Relaxed structures from a DFT study of interstitial H near the interface of Si3N4 on the polar faces of Al0.25Ga0.75N

They can include metastable forms and reference structures, such as a clean host or a free molecule. Learned potentials proposed many of the starting structures, and made any amorphous part.

A periodic cell (Al20Ga55H22N146Si50, charge -1), relaxed in r2SCAN:
293
Lattice="11.4786 0 0 -0.4415 11.4701 0 -0.3003 -0.2072 23.7841" pbc="T T T"
H 7.279 10.369 0.011
N 10.2 1.218 0.471
N 0.025 6.649 0.496
N 9.18 4.421 0.669
N 6.109 5.032 0.736
N 6.99 2.001 0.773
N 3.832 2.737 0.827
N 0.756 3.541 0.83
N 5.257 8.09 0.846
N 2.133 8.954 0.781
N 10.565 9.704 0.809
N 4.309 11.106 0.775
N 1.638 0.448 0.917
N 8.303 7.387 0.904
N 7.474 10.452 0.998
N 3.105 5.846 1.051
Ga 8.738 2.516 1.254
Ga 1.757 7.117 1.294
Ga 10.136 7.882 1.325
Al 9.255 10.99 1.317
Ga 6.539 0.303 1.434
Ga 3.356 0.916 1.448
Al 0.409 1.7 1.361
Ga 5.687 3.206 1.407
Ga 10.957 4.888 1.401
Ga 7.846 5.588 1.443
Al 4.817 6.313 1.38
Al 0.842 10.222 1.403
Ga 2.578 4.105 1.472
Ga 6.992 8.659 1.531
Ga 3.905 9.351 1.486
N 1.669 7.203 3.242
N 9.234 10.962 3.226
N 0.367 1.783 3.268
N 8.79 2.532 3.255
N 10.978 4.859 3.307
N 4.93 6.382 3.26
N 10.094 7.866 3.279
N 0.859 10.116 3.309
N 6.528 0.23 3.374
N 3.486 0.984 3.385
N 5.656 3.339 3.357
N 2.591 4.12 3.419
N 7.847 5.557 3.36
N 6.962 8.647 3.433
N 3.899 9.338 3.406
Al 3.085 5.985 3.65
Ga 1.682 0.471 3.939
Ga 10.107 1.264 3.948
Ga 6.992 2.037 3.95
Al 6.097 5.08 3.95
Ga 10.552 9.669 3.926
Ga 3.888 2.791 4.034
Ga 0.831 3.542 4.009
Ga 9.22 4.301 3.962
Ga -0.026 6.632 3.963
Ga 8.332 7.362 3.97
Al 5.231 8.102 4.012
Al 2.131 8.884 3.991
Ga 7.462 10.458 3.97
Ga 4.34 11.166 4.037
N 3.153 6.464 5.466
N 6.096 5.05 5.839
H 2.874 5.485 5.831
N 1.677 0.476 5.907
N 10.07 1.212 5.895
N 6.984 1.976 5.916
N 0.715 3.473 5.938
N 9.259 4.313 5.911
N -0.005 6.564 5.918
N 8.345 7.364 5.907
N 5.267 8.196 5.889
N 2.134 8.96 5.897
N 10.528 9.655 5.88
N 7.429 10.478 5.92
N 3.902 2.663 5.958
N 4.384 11.117 5.983
Al 6.546 0.223 6.533
Ga 8.762 2.507 6.515
Ga 5.631 3.266 6.544
Al 11.017 4.793 6.531
Ga 7.868 5.559 6.487
Ga 4.802 6.381 6.476
Al 1.728 7.188 6.45
Ga 10.125 7.867 6.519
Ga 7.009 8.671 6.508
Al 3.904 9.368 6.509
Ga 9.204 10.914 6.544
Ga 3.454 0.919 6.583
Ga 0.35 1.717 6.579
Ga 0.811 10.182 6.564
Ga 2.549 3.96 6.709
N 6.535 0.201 8.444
N 10.993 4.767 8.436
N 7.816 5.538 8.429
N 4.819 6.299 8.449
N 1.735 7.081 8.35
N 3.924 9.306 8.409
N 8.755 2.488 8.464
N 5.615 3.261 8.514
N 10.11 7.889 8.468
N 6.95 8.611 8.456
N 0.839 10.179 8.546
N 9.204 10.891 8.501
N 3.422 0.949 8.557
N 0.393 1.656 8.559
N 2.571 3.859 8.699
Ga 9.194 4.302 9.026
Al 6.092 5.015 9.04
Ga 3.004 5.734 9.025
Ga -0.025 6.581 9.014
Ga 8.316 7.341 9.008
Al 5.219 8.066 9.017
Ga 10.071 1.208 9.123
Ga 6.978 1.987 9.094
Ga 2.155 8.835 9.104
Ga 7.424 10.391 9.087
Ga 4.312 11.1 9.072
Al 1.712 0.434 9.201
Al 3.907 2.682 9.178
Ga 0.795 3.456 9.208
Ga 10.555 9.672 9.188
N 6.122 4.985 10.941
N -0.017 6.623 10.946
N 8.344 7.362 10.922
N 5.209 8.063 10.91
N 9.184 4.298 10.957
N 2.957 5.815 11.016
N 4.265 11.019 11.021
N 1.693 0.439 11.143
N 10.06 1.271 11.071
N 7.045 1.958 11.074
N 3.929 2.714 11.072
N 2.178 8.784 11.081
N 7.429 10.389 11.051
N 0.782 3.461 11.212
N 10.555 9.736 11.215
Ga 10.953 4.855 11.537
Ga 4.766 6.249 11.54
Ga 6.468 0.145 11.591
Al 8.785 2.562 11.584
Ga 7.851 5.605 11.577
Ga 10.098 7.881 11.595
Ga 6.979 8.574 11.554
Al 3.927 9.238 11.601
Ga 3.493 0.933 11.746
Al 0.334 1.673 11.702
Ga 5.689 3.215 11.652
Al 1.673 7.043 11.665
Ga 2.599 4.032 11.767
Ga 9.126 11.001 11.761
Ga 0.94 10.09 11.869
H 3.824 1.111 13.346
H 0.175 1.435 13.273
N 6.088 -0.028 13.421
N 8.937 2.936 13.393
N 4.997 6.097 13.447
N 6.972 8.269 13.447
N 10.779 5.198 13.464
N 8.064 5.761 13.499
N 1.389 7.137 13.545
N 9.985 7.809 13.493
N 4.052 8.675 13.555
N 5.575 3.137 13.74
N 2.945 4.262 13.654
N 9.011 -0.015 13.813
N 1.571 9.816 13.821
H -0.026 4.529 13.868
Si 9.136 4.557 13.938
H 4.259 9.613 13.941
H 6.541 3.38 13.983
Si 8.388 7.405 14.001
Si 5.483 7.602 14.036
Si -0.22 6.835 14.112
Si 4.547 4.644 14.204
H 0.428 2.635 14.292
Si 2.378 8.328 14.312
Si 5.558 1.315 14.418
H 9.311 10.962 14.361
Si 6.946 11.175 14.488
Si 8.819 1.709 14.568
N 0.541 3.372 15.002
N 7.234 1.374 15.134
Si 2.164 3.886 15.112
Si 0.891 10.593 15.109
N 1.518 0.795 15.376
N 10.665 10.638 15.534
N 9.189 4.312 15.608
N 3.359 2.726 15.708
N 8.459 7.852 15.711
N 4.641 0.443 15.773
N 10.078 1.826 15.775
N 5.682 7.643 15.751
N 6.579 10.167 15.791
N 4.7 4.829 15.939
N -0.388 6.791 15.867
Si 10.605 3.447 16.024
N 2.8 8.036 16.006
Si -0.11 0.801 16.131
Si 3.014 1.165 16.145
H 9.041 5.111 16.21
N 1.941 5.243 16.241
Si 7.028 8.579 16.291
Si 9.8 7.583 16.744
Si 4.364 7.919 16.743
Si 4.53 3.337 16.83
N 1.28 10.017 16.754
Si 5.259 10.853 16.775
H 6.406 2.049 16.904
Si 3.435 5.386 17.046
Si 0.493 5.747 16.998
Si -0.37 10.195 17.154
N 4.24 9.563 17.388
N 11.067 4.204 17.463
Si 2.504 9.156 17.451
N 5.69 2.357 17.569
H 6.809 6.041 17.68
N 2.583 1.344 17.792
N 10.293 8.913 17.793
N -0.152 0.311 17.861
N 9.395 6.432 17.938
N 4.047 6.693 17.947
N 6.848 0.115 18.027
N 3.486 3.998 18.049
N 7.078 8.761 18.006
H 2.02 0.612 18.197
N 0.603 6.742 18.435
H 8.752 2.132 18.482
Si 7.923 5.988 18.639
Si 7.366 10.355 18.732
Si 2.661 2.729 18.787
Si 10.058 3.883 18.901
Si 5.911 1.273 18.999
N 9.638 2.202 18.978
N 8.35 4.423 19.181
Si 10.564 6.51 19.22
N 2.103 8.845 19.189
Si 10.357 0.682 19.279
N 8.971 10.668 19.361
Si 10.104 9.294 19.495
Si 6.494 8.123 19.57
Si 4.27 6.274 19.668
N 4.97 -0.062 19.803
N 1.286 3.025 19.814
Si 1.601 7.264 19.788
N 10.925 4.975 19.925
N 3.8 2.304 19.976
N 5.423 4.9 20.003
N 2.561 5.856 20.124
N 7.491 6.857 20.092
N 4.887 7.921 20.123
N 6.392 2.473 20.217
N 9.893 7.768 20.165
N 6.632 9.752 20.17
Si 7.109 4.036 20.281
N 2.135 0.319 20.365
N -0.033 9.888 20.449
Si 1.714 10.063 20.434
Si 1.12 4.651 20.463
Si 3.768 0.745 20.648
Si 4.888 3.371 20.6
Si 4.775 9.741 20.656
Si 1.121 1.598 20.908
N 10.983 0.934 20.997
H -0.393 10.703 20.965
Si 8.686 7.369 21.314
N 0.699 7.367 21.398
H 0.163 8.235 21.359
N 3.135 9.883 21.53
Si 7.257 10.094 21.769
N 8.367 0.283 22.016
N 7.353 4.309 22.015
N 0.773 4.836 22.175
N 9.535 6.023 22.191
N 8.2 8.744 22.163
N 4.072 0.952 22.323
N 4.505 3.655 22.254
N 5.526 10.155 22.256
H 7.568 0.821 22.373
Si 9.807 1.26 22.383
N 1.668 2.308 22.386
N 10.112 3.04 22.369
H 5.485 6.134 22.368
Si -0.179 6.245 22.481
Si 8.958 4.403 22.681
Si 5.779 4.744 22.777
Si 4.051 10.843 22.814
Si 3.422 2.422 22.894
Si 0.371 3.358 22.895
H 1.925 8.776 23.546
H 4.998 7.997 23.615
H 10.215 9.475 23.569
H 7.942 7.334 23.678

A periodic cell (Al20Ga55H22N146Si50, net moment 1 μB), relaxed in r2SCAN:
293
Lattice="11.4786 0 0 -0.4415 11.4701 0 -0.3003 -0.2072 23.7841" pbc="T T T"
H 7.276 10.309 0.016
N 10.195 1.2 0.472
N 0.033 6.63 0.528
N 9.172 4.407 0.675
N 6.99 1.98 0.775
N 3.83 2.718 0.829
N 0.748 3.522 0.835
N 6.092 5.023 0.756
N 2.122 8.901 0.821
N 10.561 9.681 0.816
N 4.303 11.088 0.766
N 1.634 0.416 0.942
N 3.1 5.806 0.923
N 8.298 7.371 0.915
N 5.241 8.044 0.89
N 7.466 10.42 1.002
Ga 8.74 2.497 1.237
Ga 1.786 7.048 1.345
Ga 10.135 7.858 1.325
Al 9.247 10.967 1.309
Ga 6.536 0.278 1.416
Ga 3.357 0.897 1.432
Al 0.403 1.679 1.351
Ga 5.688 3.188 1.391
Ga 10.948 4.872 1.394
Ga 7.833 5.571 1.44
Al 4.764 6.267 1.424
Al 0.839 10.187 1.408
Ga 2.578 4.103 1.452
Ga 6.979 8.63 1.542
Ga 3.9 9.335 1.469
N 8.789 2.513 3.247
N 9.226 10.936 3.228
N 0.357 1.755 3.267
N 10.96 4.841 3.306
N 4.843 6.31 3.336
N 1.702 7.106 3.332
N 10.091 7.843 3.286
N 0.863 10.071 3.32
N 6.529 0.208 3.364
N 3.487 0.963 3.379
N 5.663 3.316 3.35
N 2.576 4.068 3.4
N 7.827 5.544 3.363
N 6.933 8.61 3.45
N 3.9 9.351 3.387
Ga 1.683 0.442 3.913
Ga 10.096 1.24 3.936
Ga 6.998 2.012 3.926
Ga 9.201 4.283 3.946
Al 3.044 5.85 3.916
Ga 10.547 9.648 3.924
Ga 3.899 2.761 3.982
Ga 0.806 3.52 3.959
Al 6.091 5.05 3.963
Ga -0.048 6.607 3.982
Ga 8.321 7.343 3.971
Al 5.189 8.071 4.008
Al 2.147 8.842 3.986
Ga 7.451 10.43 3.963
Ga 4.344 11.155 4.023
H 3.446 7.55 4.778
N 1.69 0.462 5.889
N 10.094 1.227 5.89
N 6.985 1.957 5.899
N 3.894 2.746 5.926
N 0.77 3.542 5.917
N 9.25 4.298 5.898
N 6.104 5.041 5.852
N 2.991 5.826 5.867
N -0.033 6.557 5.936
N 8.336 7.358 5.909
N 5.203 8.132 5.906
N 2.15 8.862 5.908
N 10.53 9.652 5.877
N 7.421 10.457 5.917
N 4.367 11.128 5.979
Al 6.545 0.212 6.528
Ga 8.759 2.498 6.51
Ga 5.667 3.257 6.531
Ga 2.562 4.031 6.529
Al 10.98 4.8 6.519
Ga 7.872 5.556 6.493
Ga 4.778 6.312 6.527
Al 1.712 7.093 6.5
Ga 10.112 7.873 6.528
Ga 6.988 8.646 6.506
Al 3.892 9.37 6.53
Ga 9.208 10.917 6.539
Ga 3.451 0.96 6.56
Ga 0.38 1.737 6.555
Ga 0.818 10.154 6.552
N 6.534 0.214 8.432
N 10.99 4.789 8.416
N 7.824 5.552 8.43
N 1.722 7.095 8.386
N 6.945 8.625 8.45
N 3.919 9.329 8.416
N 3.419 1 8.524
N 0.414 1.699 8.528
N 8.755 2.501 8.453
N 5.628 3.282 8.49
N 2.607 4.001 8.489
N 4.826 6.313 8.481
N 10.104 7.91 8.471
N 0.841 10.193 8.525
N 9.209 10.914 8.491
Ga 9.197 4.31 9.027
Ga -0.043 6.601 9.029
Ga 8.314 7.357 9.015
Al 5.221 8.09 9.03
Ga 10.085 1.234 9.109
Ga 6.978 1.996 9.091
Al 3.897 2.753 9.104
Ga 0.837 3.514 9.135
Al 6.106 5.029 9.052
Ga 3.018 5.811 9.091
Ga 2.15 8.858 9.114
Ga 7.426 10.408 9.084
Ga 4.307 11.134 9.067
Al 1.715 0.454 9.171
Ga 10.555 9.692 9.191
N 6.126 4.999 10.945
N -0.02 6.641 10.95
N 8.341 7.379 10.923
N 5.208 8.086 10.916
N 3.901 2.763 11.003
N 9.191 4.311 10.95
N 2.962 5.84 11.037
N 7.428 10.41 11.045
N 4.26 11.049 11.006
N 1.685 0.454 11.096
N 10.066 1.294 11.053
N 7.037 1.979 11.062
N 0.814 3.493 11.134
N 2.176 8.805 11.081
N 10.555 9.754 11.209
Ga 10.963 4.865 11.528
Ga 6.462 0.166 11.59
Al 8.783 2.578 11.578
Ga 5.668 3.228 11.632
Ga 7.858 5.619 11.583
Ga 4.781 6.271 11.556
Ga 10.095 7.899 11.603
Ga 6.981 8.595 11.562
Al 3.925 9.267 11.607
Ga 3.474 0.967 11.712
Al 0.348 1.705 11.656
Al 1.667 7.069 11.676
Ga 2.601 4.056 11.783
Ga 9.127 11.024 11.758
Ga 0.94 10.116 11.869
H 0.221 1.505 13.233
H 3.724 1.125 13.291
N 6.089 0.006 13.42
N 8.938 2.945 13.385
N 6.975 8.282 13.449
N 10.788 5.201 13.453
N 8.07 5.77 13.498
N 5.003 6.11 13.453
N 1.39 7.15 13.547
N 9.988 7.817 13.495
N 4.053 8.693 13.555
N 5.572 3.142 13.725
N 2.948 4.276 13.656
N 9.018 -0.004 13.802
N 1.569 9.83 13.814
H 6.544 3.393 13.943
H -0.021 4.534 13.872
Si 9.142 4.565 13.935
Si 8.39 7.415 14.006
Si 5.484 7.619 14.042
H 4.256 9.628 13.95
Si -0.218 6.841 14.116
Si 4.551 4.657 14.21
H 0.439 2.649 14.293
Si 2.378 8.343 14.315
Si 5.598 1.341 14.445
H 9.317 10.971 14.354
Si 6.952 11.182 14.483
Si 8.833 1.721 14.565
N 0.546 3.388 15.001
N 7.254 1.384 15.143
Si 2.168 3.898 15.118
Si 0.89 10.603 15.108
N 1.519 0.805 15.373
N 10.664 10.647 15.531
N 9.197 4.319 15.603
N 3.365 2.738 15.705
N 8.459 7.857 15.713
N 4.652 0.463 15.768
N 10.089 1.836 15.768
N 5.683 7.655 15.754
N 6.583 10.176 15.787
N 4.704 4.837 15.942
N -0.388 6.792 15.868
Si 10.611 3.457 16.026
N 2.801 8.045 16.005
Si -0.106 0.807 16.134
Si 3.017 1.177 16.14
H 9.038 5.113 16.209
N 1.945 5.254 16.243
Si 7.03 8.588 16.294
Si 9.8 7.585 16.748
Si 4.365 7.928 16.747
N 1.278 10.022 16.749
Si 4.534 3.346 16.836
Si 5.263 10.864 16.776
H 6.421 2.068 16.922
Si 0.495 5.752 17.003
Si 3.438 5.395 17.05
Si -0.372 10.198 17.151
N 4.239 9.575 17.384
N 11.07 4.208 17.467
Si 2.503 9.165 17.451
N 5.693 2.368 17.578
H 6.806 6.045 17.688
N 2.587 1.352 17.787
N 10.294 8.916 17.793
N -0.151 0.315 17.86
N 9.394 6.433 17.94
N 6.849 0.121 18.029
N 4.049 6.702 17.95
N 7.078 8.767 18.007
N 3.487 4.005 18.051
H 2.027 0.617 18.192
N 0.601 6.746 18.44
H 8.745 2.136 18.494
Si 7.922 5.991 18.645
Si 7.367 10.36 18.734
Si 2.663 2.734 18.789
Si 10.057 3.885 18.905
Si 5.912 1.278 19.006
N 9.637 2.204 18.978
N 8.35 4.426 19.191
Si 10.562 6.511 19.224
N 2.102 8.848 19.188
Si 10.356 0.684 19.276
N 8.973 10.67 19.361
Si 10.105 9.295 19.497
Si 6.496 8.125 19.571
Si 4.269 6.278 19.673
N 4.973 -0.061 19.806
N 1.289 3.027 19.819
Si 1.6 7.267 19.792
N 10.923 4.977 19.931
N 3.803 2.306 19.976
N 5.421 4.904 20.014
N 2.56 5.859 20.128
N 7.493 6.861 20.099
N 4.888 7.924 20.124
N 6.393 2.477 20.227
N 9.895 7.77 20.17
N 6.634 9.754 20.171
Si 7.106 4.043 20.289
N 2.135 0.319 20.361
Si 1.712 10.064 20.433
Si 1.119 4.653 20.467
N -0.033 9.888 20.452
Si 3.768 0.745 20.645
Si 4.888 3.372 20.606
Si 4.776 9.738 20.654
Si 1.121 1.597 20.906
N 10.982 0.935 20.996
H -0.393 10.702 20.967
Si 8.688 7.372 21.32
N 0.7 7.368 21.412
H 0.159 8.233 21.371
N 3.133 9.88 21.527
Si 7.256 10.095 21.77
N 8.363 0.283 22.014
N 7.345 4.318 22.028
N 0.768 4.829 22.18
N 9.539 6.028 22.211
N 8.201 8.746 22.174
N 4.067 0.946 22.323
N 4.503 3.65 22.262
N 5.526 10.15 22.258
H 7.56 0.826 22.354
Si 9.803 1.256 22.372
N 1.663 2.297 22.392
N 10.104 3.035 22.376
H 5.473 6.141 22.387
Si -0.171 6.241 22.494
Si 8.953 4.403 22.684
Si 5.764 4.749 22.788
Si 4.046 10.834 22.803
Si 3.418 2.416 22.893
Si 0.366 3.35 22.895
H 1.892 8.681 23.583
H 10.211 9.451 23.575
H 7.938 7.324 23.688
H 4.98 7.9 23.654

A periodic cell (Al20Ga55H22N146Si50, charge +1), relaxed in r2SCAN:
293
Lattice="11.4786 0 0 -0.4415 11.4701 0 -0.3003 -0.2072 23.7841" pbc="T T T"
H 7.267 10.355 0.013
N 10.188 1.209 0.474
N 0.013 6.639 0.505
N 9.173 4.411 0.669
N 6.104 5.027 0.727
N 6.985 1.993 0.775
N 3.836 2.717 0.805
N 0.728 3.524 0.816
N 5.251 8.089 0.84
N 2.128 8.949 0.784
N 10.557 9.695 0.812
N 4.302 11.097 0.77
N 1.63 0.441 0.939
N 8.292 7.381 0.907
N 7.464 10.444 0.999
Ga 8.736 2.502 1.239
N 3.087 5.828 1.206
Al 4.864 6.317 1.342
Ga 1.703 7.147 1.274
Ga 10.117 7.878 1.324
Al 9.243 10.983 1.31
Ga 6.531 0.294 1.423
Ga 3.357 0.897 1.433
Al 0.384 1.681 1.355
Ga 5.689 3.199 1.389
Ga 2.533 3.996 1.397
Ga 10.938 4.88 1.393
Ga 7.846 5.578 1.435
Al 0.827 10.217 1.405
Ga 6.992 8.658 1.533
Ga 3.904 9.355 1.484
Al 3.054 5.872 3.136
N 8.784 2.526 3.248
N 9.225 10.949 3.227
N 0.355 1.774 3.27
N 5.651 3.338 3.346
N 10.967 4.857 3.304
N 4.87 6.364 3.288
N 1.705 7.158 3.305
N 10.098 7.852 3.283
N 0.858 10.091 3.314
N 6.52 0.22 3.368
N 3.486 0.974 3.38
N 2.57 4.065 3.371
N 7.824 5.555 3.357
N 6.943 8.628 3.439
N 3.891 9.328 3.406
Ga 1.679 0.46 3.922
Ga 10.092 1.253 3.942
Ga 6.991 2.027 3.932
Ga 10.543 9.661 3.928
Ga 3.899 2.773 3.995
Ga 0.803 3.536 3.976
Ga 9.199 4.294 3.951
Al 6.082 5.071 3.962
Ga -0.036 6.619 3.986
Ga 8.326 7.353 3.971
Al 5.213 8.092 4.006
Al 2.132 8.87 3.993
Ga 7.452 10.449 3.968
Ga 4.339 11.158 4.032
H 2.985 5.644 5.129
N 6.094 5.052 5.848
N 1.687 0.465 5.893
N 10.087 1.232 5.892
N 6.976 1.967 5.9
N 3.883 2.755 5.936
N 0.773 3.546 5.928
N 9.251 4.305 5.898
N -0.033 6.565 5.936
N 8.326 7.364 5.905
N 5.181 8.124 5.885
N 2.155 8.848 5.894
N 10.53 9.656 5.877
N 7.414 10.461 5.917
N 4.362 11.127 5.981
N 2.983 5.821 6.125
Al 6.54 0.218 6.535
Ga 8.753 2.504 6.518
Ga 5.661 3.265 6.545
Al 10.978 4.806 6.533
Ga 7.872 5.561 6.499
Ga 10.1 7.881 6.535
Ga 6.972 8.651 6.508
Al 3.886 9.364 6.531
Ga 9.203 10.92 6.546
Ga 3.449 0.957 6.573
Ga 0.369 1.733 6.568
Ga 2.541 3.968 6.631
Ga 4.824 6.336 6.576
Al 1.672 7.136 6.553
Ga 0.821 10.153 6.557
N 6.529 0.217 8.436
N 10.988 4.791 8.426
N 7.819 5.553 8.432
N 1.711 7.105 8.42
N 6.936 8.627 8.448
N 3.915 9.326 8.417
N 3.417 1 8.532
N 0.408 1.7 8.535
N 8.751 2.503 8.456
N 5.621 3.286 8.499
N 4.829 6.318 8.512
N 10.098 7.91 8.474
N 0.84 10.193 8.526
N 9.205 10.914 8.494
N 2.598 3.987 8.553
Ga 9.192 4.312 9.038
Ga 8.306 7.36 9.023
Ga 10.078 1.233 9.12
Ga 6.975 1.998 9.102
Al 3.9 2.744 9.141
Al 6.107 5.029 9.076
Ga 3.012 5.815 9.12
Ga -0.056 6.603 9.053
Al 5.218 8.098 9.054
Ga 2.148 8.867 9.139
Ga 7.421 10.41 9.091
Ga 4.305 11.132 9.077
Al 1.711 0.454 9.182
Ga 0.819 3.508 9.174
Ga 10.552 9.694 9.199
N 8.337 7.38 10.929
N 5.205 8.09 10.933
N 3.904 2.757 11.029
N 9.188 4.312 10.958
N 6.125 4.996 10.961
N -0.026 6.64 10.966
N 7.426 10.41 11.049
N 4.257 11.048 11.013
N 1.681 0.453 11.105
N 10.062 1.294 11.06
N 7.035 1.979 11.069
N 2.96 5.84 11.057
N 2.175 8.807 11.096
N 0.806 3.49 11.161
N 10.552 9.754 11.214
Ga 10.957 4.865 11.548
Ga 6.46 0.166 11.597
Al 8.781 2.578 11.588
Ga 7.856 5.62 11.596
Ga 4.78 6.271 11.571
Ga 10.09 7.902 11.614
Ga 6.979 8.597 11.575
Al 3.924 9.27 11.628
Ga 3.47 0.961 11.732
Al 0.342 1.698 11.675
Ga 5.67 3.225 11.654
Al 1.663 7.07 11.691
Ga 2.599 4.053 11.8
Ga 9.124 11.024 11.767
Ga 0.936 10.116 11.883
H 0.209 1.484 13.248
H 3.711 1.112 13.308
N 6.089 0.005 13.426
N 8.936 2.944 13.394
N 10.785 5.2 13.468
N 8.069 5.77 13.508
N 5.003 6.108 13.464
N 9.987 7.819 13.504
N 6.975 8.283 13.459
N 1.389 7.148 13.558
N 4.053 8.692 13.569
N 5.574 3.139 13.739
N 2.95 4.274 13.668
N 9.018 -0.008 13.806
N 1.569 9.828 13.821
H -0.024 4.534 13.886
Si 9.139 4.564 13.948
H 6.546 3.389 13.96
Si 8.39 7.415 14.015
H 4.255 9.625 13.967
Si -0.22 6.841 14.124
Si 5.484 7.617 14.052
Si 4.553 4.654 14.221
H 0.437 2.645 14.3
Si 2.377 8.34 14.325
H 9.317 10.967 14.358
Si 5.602 1.338 14.455
Si 6.953 11.177 14.488
Si 8.833 1.718 14.572
N 0.545 3.384 15.008
Si 2.167 3.893 15.126
Si 0.889 10.602 15.113
N 7.256 1.378 15.152
N 1.519 0.804 15.379
N 10.663 10.644 15.536
N 9.194 4.316 15.615
N 3.366 2.734 15.715
N 8.46 7.855 15.72
N 4.653 0.458 15.774
N 10.088 1.833 15.777
N 5.684 7.649 15.763
N 6.582 10.171 15.791
N -0.387 6.791 15.875
Si 10.611 3.454 16.033
N 4.708 4.833 15.952
N 2.8 8.043 16.014
Si -0.106 0.805 16.138
Si 3.018 1.172 16.144
H 9.038 5.111 16.22
N 1.946 5.249 16.251
Si 7.03 8.584 16.298
Si 4.536 3.341 16.843
Si 9.802 7.584 16.752
Si 4.365 7.926 16.753
N 1.279 10.023 16.755
Si 5.263 10.857 16.778
H 6.421 2.063 16.922
Si 0.496 5.749 17.006
Si 3.439 5.39 17.055
Si -0.372 10.195 17.155
N 4.24 9.572 17.392
N 11.071 4.206 17.473
Si 2.504 9.164 17.453
N 5.696 2.361 17.582
H 6.805 6.04 17.686
N 2.589 1.344 17.793
N 10.297 8.912 17.8
N -0.151 0.312 17.866
N 9.395 6.431 17.944
N 6.855 0.114 18.031
N 4.048 6.698 17.956
N 7.08 8.761 18.012
N 3.49 4.002 18.06
H 2.021 0.611 18.191
N 0.603 6.74 18.447
H 8.759 2.133 18.472
Si 7.922 5.987 18.642
Si 7.37 10.353 18.736
Si 2.658 2.729 18.786
Si 10.06 3.881 18.908
Si 5.921 1.266 19.001
N 9.635 2.2 18.985
N 8.351 4.422 19.187
Si 10.561 6.509 19.224
N 2.103 8.846 19.193
Si 10.353 0.678 19.274
N 8.973 10.664 19.369
Si 10.107 9.292 19.5
Si 6.494 8.12 19.57
Si 4.269 6.276 19.671
N 4.974 -0.067 19.806
N 1.281 3.023 19.817
Si 1.603 7.265 19.789
N 10.924 4.976 19.94
N 3.785 2.306 19.989
N 5.425 4.902 20.017
N 2.561 5.856 20.135
N 7.489 6.855 20.099
N 4.888 7.919 20.13
N 6.386 2.47 20.226
N 9.895 7.766 20.176
N 6.633 9.749 20.175
Si 7.106 4.032 20.274
N 2.135 0.312 20.363
Si 1.711 10.058 20.435
Si 1.124 4.652 20.459
N -0.033 9.88 20.465
Si 3.767 0.74 20.637
Si 4.884 3.369 20.594
Si 4.776 9.731 20.653
Si 1.119 1.59 20.898
N 10.98 0.931 20.999
H -0.393 10.695 20.977
Si 8.681 7.369 21.314
N 0.701 7.367 21.415
H 0.165 8.237 21.373
N 3.131 9.871 21.536
Si 7.256 10.085 21.77
N 8.361 0.276 22.016
N 7.349 4.307 22.017
N 0.779 4.832 22.186
N 9.531 6.02 22.203
N 8.196 8.735 22.183
H 7.556 0.822 22.346
N 4.073 0.94 22.317
N 4.498 3.655 22.256
N 5.526 10.14 22.265
Si 9.8 1.25 22.362
N 1.66 2.296 22.387
N 10.1 3.034 22.367
H 5.468 6.139 22.381
Si -0.187 6.239 22.464
Si 8.952 4.4 22.673
Si 5.778 4.742 22.755
Si 4.047 10.829 22.8
Si 3.421 2.407 22.864
Si 0.352 3.344 22.87
H 1.912 8.773 23.547
H 5.007 8.016 23.611
H 10.203 9.464 23.571
H 7.936 7.344 23.679
